Relaxed crystal structures

YFeCoH6 (R3m), relaxed in r2SCAN:
{"group": "R3m", "cell": {"a": 4.685, "c": 11.254}, "sites": [["Y", "3a", 0, 0, 0], ["Fe", "3a", 0, 0, 0.2547], ["Co", "3a", 0, 0, 0.4722], ["H", "9b", 0.1577, 0.8423, 0.3384], ["H", "9b", 0.1772, 0.8228, 0.8401]]}

Y2MnCoC2 (P42/mnm), relaxed in r2SCAN:
{"group": "P4_2/mnm", "cell": {"a": 5.295, "c": 6.813}, "sites": [["Y", "4d", 0, 0.5, 0.25], ["Co", "2a", 0, 0, 0], ["Mn", "2b", 0, 0, 0.5], ["C", "4f", 0.2463, 0.2463, 0]]}

YCoH3 (Cmcm), relaxed in r2SCAN:
{"group": "Cmcm", "cell": {"a": 3.699, "b": 11.112, "c": 4.539}, "sites": [["Y", "4c", 0, 0.1314, 0.25], ["Co", "4c", 0, 0.419, 0.25], ["H", "4c", 0, 0.9232, 0.25], ["H", "8f", 0, 0.3172, 0.4954]]}

Y2Co2H7 (C2/m), relaxed in r2SCAN:
{"group": "C2/m", "cell": {"a": 11.33, "b": 3.628, "c": 4.66, "beta": 90.84}, "sites": [["Y", "4i", 0.1317, 0, 0.2462], ["Co", "4i", 0.4108, 0, 0.2662], ["H", "4i", 0.9173, 0, 0.2649], ["H", "4i", 0.3133, 0, 0.5107], ["H", "4i", 0.3098, 0, 0.018], ["H", "2b", 0, 0.5, 0]]}

Y2Co2H9 (C2/m), relaxed in r2SCAN:
{"group": "C2/m", "cell": {"a": 8.159, "b": 7.788, "c": 3.665, "beta": 110.79}, "sites": [["Y", "4g", 0, 0.2408, 0], ["Co", "4i", 0.2007, 0, 0.6579], ["H", "2c", 0, 0, 0.5], ["H", "4i", 0.1857, 0, 0.1473], ["H", "4i", 0.4044, 0, 0.7381], ["H", "8j", 0.1865, 0.2025, 0.6711]]}

YNbCo4Sn2 (P4/mmm), relaxed in r2SCAN:
{"group": "P4/mmm", "cell": {"a": 4.436, "c": 6.322}, "sites": [["Y", "1a", 0, 0, 0], ["Nb", "1d", 0.5, 0.5, 0.5], ["Sn", "1c", 0.5, 0.5, 0], ["Sn", "1b", 0, 0, 0.5], ["Co", "4i", 0, 0.5, 0.2734]]}

YNbCo4Sn2 (I41/amd), relaxed in r2SCAN:
{"group": "I4_1/amd", "origin": 1, "cell": {"a": 6.277, "c": 12.618}, "sites": [["Y", "4a", 0, 0, 0], ["Nb", "4b", 0, 0, 0.5], ["Sn", "8e", 0, 0, 0.2448], ["Co", "16f", 0.277, 0.25, 0.125]]}

YTaCo4Sn2 (I41/amd), relaxed in r2SCAN:
{"group": "I4_1/amd", "origin": 1, "cell": {"a": 6.272, "c": 12.589}, "sites": [["Y", "4a", 0, 0, 0], ["Ta", "4b", 0, 0, 0.5], ["Sn", "8e", 0, 0, 0.2447], ["Co", "16f", 0.2779, 0.25, 0.125]]}
